Relaxed structures: Ba3Cu3Si2

One point defect at a time was put into Ba3Cu3Si2: Si vacancy; Ba-on-Cu antisite; H interstitial. The perfect cell has 32 atoms. Its lattice was held, and the atoms relaxed.

A neutral Si vacancy in Ba3Cu3Si2 (R-3m), 32-atom cell, relaxed in r2SCAN:
{"group": "R3m", "cell": {"a": 11.617, "c": 20.354}, "sites": [["Ba", "3a", 0, 0, 0.0114], ["Ba", "3a", 0, 0, 0.4203], ["Ba", "3a", 0, 0, 0.59], ["Ba", "9b", 0.0049, 0.5025, 0.5864], ["Ba", "9b", 0.0213, 0.5107, 0.4139], ["Ba", "9b", 0.029, 0.5145, 0.9947], ["Cu", "9b", 0.0826, 0.1652, 0.1656], ["Cu", "9b", 0.1401, 0.07, 0.8451], ["Cu", "18c", 0.0916, 0.4039, 0.1687], ["Si", "3a", 0, 0, 0.248], ["Si", "9b", 0.0058, 0.5029, 0.2377], ["Si", "9b", 0.0089, 0.5044, 0.7461]]}

A neutral Si vacancy in Ba3Cu3Si2 (R-3m), 32-atom cell, relaxed in PBEsol:
{"group": "R3m", "cell": {"a": 11.388, "c": 20.133}, "sites": [["Ba", "3a", 0, 0, 0.0095], ["Ba", "3a", 0, 0, 0.4173], ["Ba", "3a", 0, 0, 0.5891], ["Ba", "9b", 0.0027, 0.5014, 0.586], ["Ba", "9b", 0.0208, 0.5104, 0.4143], ["Ba", "9b", 0.0274, 0.5137, 0.9926], ["Cu", "9b", 0.0824, 0.1648, 0.1647], ["Cu", "9b", 0.1442, 0.0721, 0.8443], ["Cu", "18c", 0.0891, 0.412, 0.1672], ["Si", "3a", 0, 0, 0.2496], ["Si", "9b", 0.004, 0.502, 0.2455], ["Si", "9b", 0.005, 0.5025, 0.7464]]}

A neutral Ba-on-Cu antisite in Ba3Cu3Si2 (R-3m), 32-atom cell, relaxed in r2SCAN:
{"group": "C2/m", "cell": {"a": 15.137, "b": 11.617, "c": 9.54, "beta": 109.03}, "sites": [["Ba", "2a", 0, 0, 0], ["Ba", "4h", 0, 0.2495, 0.5], ["Ba", "4i", 0.164, 0.5, 0.585], ["Ba", "4i", 0.1807, 0, 0.611], ["Ba", "4i", 0.223, 0.5, 0.9971], ["Ba", "8j", 0.0895, 0.2495, 0.9026], ["Cu", "2b", 0, 0.5, 0], ["Cu", "4f", 0.25, 0.25, 0.5], ["Cu", "8j", 0.1177, 0.3578, 0.2528], ["Cu", "8j", 0.1227, 0.1337, 0.2846], ["Si", "4i", 0.0052, 0.5, 0.247], ["Si", "4i", 0.011, 0, 0.315], ["Si", "8j", 0.243, 0.2404, 0.2459]]}

A neutral Ba-on-Cu antisite in Ba3Cu3Si2 (R-3m), 32-atom cell, relaxed in PBEsol:
{"group": "C2/m", "cell": {"a": 14.946, "b": 11.388, "c": 9.395, "beta": 109.49}, "sites": [["Ba", "2a", 0, 0, 0], ["Ba", "4h", 0, 0.2567, 0.5], ["Ba", "4i", 0.1651, 0.5, 0.5838], ["Ba", "4i", 0.1826, 0, 0.6104], ["Ba", "4i", 0.2268, 0.5, 0.9953], ["Ba", "8j", 0.0894, 0.2488, 0.9005], ["Cu", "2b", 0, 0.5, 0], ["Cu", "4f", 0.25, 0.25, 0.5], ["Cu", "8j", 0.1164, 0.3633, 0.2463], ["Cu", "8j", 0.1219, 0.1332, 0.2862], ["Si", "4i", 0.0011, 0.5, 0.7509], ["Si", "4i", 0.007, 0, 0.3179], ["Si", "8j", 0.2423, 0.2407, 0.2428]]}

A neutral H interstitial in Ba3Cu3Si2 (R-3m), 32-atom cell, relaxed in r2SCAN:
33
Lattice="-5.8086 3.3536 -6.7847 5.8086 3.3536 -6.7847 0 -6.7072 -6.7847" pbc="T T T"
Cu -1.067 0.531 -17.111
Ba -2.916 -1.632 -15.301
Si 0.146 -0.111 -15.255
Ba -0.103 3.244 -15.317
Ba 2.96 -1.695 -14.853
Ba 0.052 -0.089 -11.993
Si -2.899 -1.69 -11.882
Si -0.12 3.234 -11.936
Si 2.939 -1.708 -11.313
Cu 1.123 -2.756 -10.31
Cu 2.874 0.411 -10.326
Cu -1.575 2.394 -10.27
Cu -1.524 -2.53 -10.16
Cu -2.907 0.009 -10.227
Cu -4.306 2.432 -10.227
Cu 1.388 2.513 -10.2
Cu 0.01 4.9 -10.2
Cu -4.254 -2.5 -10.136
H 1.358 4.087 -9.654
Si -0.107 -3.466 -8.487
Ba 0.077 -0.109 -8.516
Si -2.92 1.617 -8.475
Si 2.925 1.783 -8.47
Ba -0.077 3.258 -7.047
Ba 2.936 -1.71 -6.885
Ba -2.957 -1.55 -6.88
Ba -5.681 3.168 -6.88
Ba -0.029 -3.421 -5.202
Ba 2.897 1.691 -5.208
Si 0.036 -0.065 -5.097
Ba -2.901 1.628 -4.944
Cu -1.344 -0.834 -3.352
Cu -0.005 1.546 -3.376

A neutral H interstitial in Ba3Cu3Si2 (R-3m), 32-atom cell, relaxed in PBEsol:
33
Lattice="-5.694 3.2874 -6.7109 5.694 3.2874 -6.7109 0 -6.5748 -6.7109" pbc="T T T"
Cu -1.077 0.538 -16.921
Ba -2.854 -1.63 -15.127
Si 0.125 -0.115 -15.06
Ba -0.087 3.187 -15.134
Ba 2.919 -1.652 -14.755
Si -2.837 -1.676 -11.79
Ba 0.036 -0.083 -11.848
Si -0.112 3.173 -11.846
Si 2.889 -1.669 -11.325
Cu 1.147 -2.675 -10.188
Cu 2.817 0.368 -10.21
Cu -1.478 -2.502 -10.051
Cu -2.855 -0.013 -10.105
Cu -4.243 2.39 -10.105
Cu -1.523 2.358 -10.139
Cu 1.344 2.448 -10.083
Cu -0.011 4.796 -10.083
Cu -4.167 -2.458 -10.018
H 1.384 4.037 -9.634
Si -0.062 -3.373 -8.351
Ba 0.051 -0.087 -8.416
Si -2.869 1.581 -8.35
Si 2.853 1.734 -8.349
Ba -0.073 3.195 -6.879
Ba 2.856 -1.688 -6.812
Ba -2.888 -1.551 -6.773
Ba -5.591 3.131 -6.773
Ba -0.01 -3.343 -5.123
Si 0.02 -0.05 -5.079
Ba 2.836 1.642 -5.137
Ba -2.859 1.587 -4.942
Cu -1.322 -0.811 -3.307
Cu -0.016 1.54 -3.34
